Relaxed structures: F-43m GaSb(110) on I4/mmm Ca4P2O(001)

3 cells of GaSb(110) on 4 of Ca4P2O(001), with [001] along [1-10]; the film is strained by +3.8% and −2.2% in the plane and −0.8% along its normal. The learned potential PET-MAD placed the film on the substrate, for up to three pairs of terminations. DFT then relaxed up to 6 Å on each side of the interface, with the rest of the substrate held and the rest of the film rigid, and the same atoms of each slab alone.

The interface (48 Ca, 33 Ga, 12 O, 24 P and 33 Sb atoms), relaxed in r2SCAN+rVV10:
150
Lattice="4.4829 4.4829 0 -8.9659 8.9659 0 0 0 57.6" pbc="T T F"
Ca 0.003 0.005 6.782
Ca -4.481 4.488 6.782
Ca 0.003 4.488 6.782
Ca -4.481 8.971 6.782
P 2.236 2.239 7.231
P -2.247 6.722 7.231
P 2.236 6.722 7.231
P -2.247 11.205 7.231
Ca -0.003 2.241 9.295
Ca -2.244 4.482 9.292
O -0.001 4.481 9.252
Ca 2.239 4.482 9.292
O 4.482 4.481 9.252
Ca -4.486 6.724 9.295
Ca -0.003 6.724 9.295
Ca -6.727 8.965 9.292
O -4.484 8.964 9.252
Ca -2.244 8.965 9.292
O -0.001 8.964 9.252
Ca -4.486 11.207 9.295
P -2.241 2.241 11.352
P 2.241 2.241 11.352
P -6.724 6.724 11.352
P -2.241 6.724 11.352
Ca 0 0 11.911
Ca -4.483 4.483 11.911
Ca 0 4.483 11.911
Ca -4.483 8.966 11.911
Ca -2.241 2.241 14.215
Ca 2.241 2.241 14.215
Ca -6.724 6.724 14.215
Ca -2.241 6.724 14.215
P 0 0 14.774
P -4.483 4.483 14.774
P 0 4.483 14.774
P -4.483 8.966 14.774
O -2.241 2.241 16.815
Ca 0 2.241 16.815
O 2.241 2.241 16.815
Ca -2.241 4.483 16.815
Ca 2.241 4.483 16.815
O -6.724 6.724 16.815
Ca -4.483 6.724 16.815
O -2.241 6.724 16.815
Ca 0 6.724 16.815
Ca -6.724 8.966 16.815
Ca -2.242 8.966 16.815
Ca -4.483 11.207 16.815
P 0 0 18.856
P -4.483 4.483 18.856
P 0 4.483 18.856
P -4.483 8.966 18.856
Ca -2.241 2.241 19.415
Ca 2.241 2.241 19.415
Ca -6.724 6.724 19.415
Ca -2.241 6.724 19.415
Ca 0 0 21.719
Ca -4.483 4.483 21.719
Ca 0 4.483 21.719
Ca -4.483 8.966 21.719
P -2.241 2.241 22.278
P 2.241 2.241 22.278
P -6.724 6.724 22.278
P -2.241 6.724 22.278
O 0.024 0.025 24.242
Ca 0.05 2.268 24.246
O -0.006 4.491 24.234
Ca -6.699 9.016 24.246
O -4.475 8.961 24.235
Ca 2.265 4.473 24.29
Ca 0.007 6.695 24.276
O -0.03 8.936 24.337
Ca -2.271 8.973 24.276
Ca -4.493 11.231 24.29
Ca -2.246 4.457 24.396
Ca -4.509 6.72 24.396
P 2.276 2.277 26.091
P -2.306 6.661 26.482
P 2.102 6.786 26.451
P -2.18 11.068 26.451
Ca 0.23 0.233 26.828
Ca -0.217 8.749 26.868
Ca 0.319 4.404 27.021
Ca -4.563 9.285 27.021
Ga -2.325 3.084 28.879
Sb -3.085 5.883 28.9
Ga -5.884 6.642 28.879
Sb 0.164 2.562 29.423
Sb -6.404 9.132 29.423
Ga 4.258 4.257 29.481
Sb 0.669 6.594 31.072
Sb -2.373 9.636 31.072
Ga -1.95 7.017 31.195
Ga 0.934 3.962 31.48
Ga -5.005 9.902 31.482
Sb 3.496 3.498 31.798
Ga -2.845 3.214 33.385
Sb -3.104 5.864 33.374
Ga -5.754 6.123 33.385
Ga 0.317 0.32 33.617
Sb -0.231 2.895 33.564
Sb -6.074 8.737 33.565
Sb 3.601 3.604 35.628
Ga 0.978 3.969 35.628
Sb 0.613 6.593 35.628
Ga -2.011 6.958 35.628
Sb -2.376 9.581 35.628
Ga -4.999 9.947 35.628
Ga 0.231 0.234 37.77
Sb -0.134 2.857 37.77
Ga -2.758 3.222 37.77
Sb -3.123 5.846 37.77
Ga -5.747 6.211 37.77
Sb -6.111 8.834 37.77
Sb 3.601 3.604 39.913
Ga 0.978 3.969 39.912
Sb 0.613 6.593 39.913
Ga -2.011 6.958 39.912
Sb -2.376 9.581 39.913
Ga -4.999 9.947 39.912
Ga 0.231 0.234 42.054
Sb -0.134 2.857 42.055
Ga -2.758 3.222 42.054
Sb -3.123 5.846 42.055
Ga -5.747 6.211 42.054
Sb -6.111 8.834 42.055
Sb 3.601 3.604 44.197
Ga 0.978 3.969 44.196
Sb 0.613 6.593 44.197
Ga -2.011 6.958 44.196
Sb -2.376 9.581 44.197
Ga -4.999 9.947 44.196
Ga -2.745 3.223 46.326
Ga -5.734 6.212 46.326
Ga -8.722 9.201 46.326
Sb -0.116 2.865 46.355
Sb -3.104 5.854 46.355
Sb -6.093 8.842 46.355
Sb 0.612 6.572 48.454
Sb -2.377 9.561 48.454
Sb -5.365 12.549 48.454
Ga 0.97 3.943 48.567
Ga -2.019 6.931 48.567
Ga -5.008 9.92 48.567
Ga -2.421 3.536 50.085
Ga -5.41 6.524 50.085
Ga -8.398 9.513 50.085
Sb 0.012 2.979 50.865
Sb -2.977 5.968 50.865
Sb -5.965 8.957 50.865

The strained slab of F-43m GaSb(110) alone (33 Ga and 33 Sb atoms), relaxed in r2SCAN+rVV10:
66
Lattice="4.4829 4.4829 0 -8.9659 8.9659 0 0 0 35.84" pbc="T T F"
Sb -0.016 2.989 6.977
Sb -3.004 5.978 6.977
Sb -5.993 8.966 6.978
Ga 0.543 0.559 7.753
Ga -2.446 3.548 7.754
Ga -5.434 6.536 7.754
Ga 0.946 3.953 9.279
Ga -2.043 6.942 9.279
Ga -5.031 9.931 9.279
Sb 3.571 3.59 9.378
Sb 0.582 6.578 9.378
Sb -2.407 9.567 9.378
Ga 0.226 0.249 11.51
Sb -0.136 2.876 11.477
Ga -2.763 3.238 11.51
Sb -3.125 5.864 11.477
Ga -5.751 6.227 11.51
Sb -6.113 8.853 11.477
Sb 3.584 3.615 13.635
Ga 0.96 3.98 13.635
Sb 0.595 6.603 13.635
Ga -2.029 6.969 13.635
Sb -2.393 9.592 13.635
Ga -5.017 9.957 13.635
Ga 0.213 0.244 15.777
Sb -0.152 2.868 15.777
Ga -2.776 3.233 15.777
Sb -3.141 5.856 15.777
Ga -5.764 6.222 15.777
Sb -6.129 8.845 15.777
Sb 3.584 3.615 17.919
Ga 0.96 3.98 17.919
Sb 0.595 6.603 17.919
Ga -2.029 6.969 17.919
Sb -2.393 9.592 17.919
Ga -5.017 9.957 17.919
Ga 0.213 0.244 20.061
Sb -0.152 2.868 20.062
Ga -2.776 3.233 20.061
Sb -3.141 5.856 20.062
Ga -5.764 6.222 20.061
Sb -6.129 8.845 20.062
Sb 3.584 3.615 22.204
Ga 0.96 3.98 22.203
Sb 0.595 6.603 22.204
Ga -2.029 6.969 22.203
Sb -2.393 9.592 22.204
Ga -5.017 9.957 22.203
Ga 0.226 0.246 24.333
Ga -2.763 3.234 24.333
Ga -5.751 6.223 24.333
Sb -0.133 2.876 24.362
Sb -3.122 5.864 24.362
Sb -6.111 8.853 24.362
Sb 3.583 3.594 26.461
Sb 0.594 6.583 26.461
Sb -2.394 9.572 26.461
Ga 0.952 3.953 26.574
Ga -2.037 6.942 26.574
Ga -5.026 9.931 26.574
Ga 0.55 0.558 28.092
Ga -2.439 3.547 28.092
Ga -5.428 6.535 28.092
Sb -0.006 2.99 28.872
Sb -2.995 5.979 28.872
Sb -5.983 8.967 28.872
